Relaxed structures from a DFT study of gaseous SiH2(NCO); name: dihydrido(isocyanato)silicon

They can include metastable forms and fragments. An ion may have rearranged or come apart. Learned potentials proposed many of the starting structures.

The neutral form of SiH2(NCO) (1 C, 2 H, 1 N, 1 O and 1 Si atoms, doublet), relaxed in ωB97X-D3(BJ):
6
pbc="F F F"
Si -0.347 -1.177 -0.265
H 0.692 -1.775 -1.14
H -1.661 -1.122 -0.952
O 0.748 2.291 1.432
C 0.44 1.359 0.803
N 0.128 0.424 0.123

The cation of SiH2(NCO) (1 C, 2 H, 1 N, 1 O and 1 Si atoms, charge +1, singlet), relaxed in ωB97X-D3(BJ):
6
pbc="F F F"
Si -0.039 -1.077 -0.452
H 1.209 -1.827 -0.609
H -1.342 -1.622 -0.839
O 0.089 2.585 1.083
C 0.058 1.535 0.644
N 0.025 0.406 0.173

The anion of SiH2(NCO) (1 C, 2 H, 1 N, 1 O and 1 Si atoms, charge -1, singlet), relaxed in ωB97X-D3(BJ):
6
pbc="F F F"
Si -0.354 -1.409 -0.044
H 1.043 -1.759 -0.576
H -0.957 -1.24 -1.445
O 0.183 2.561 1.157
C 0.085 1.46 0.693
N 0 0.386 0.215
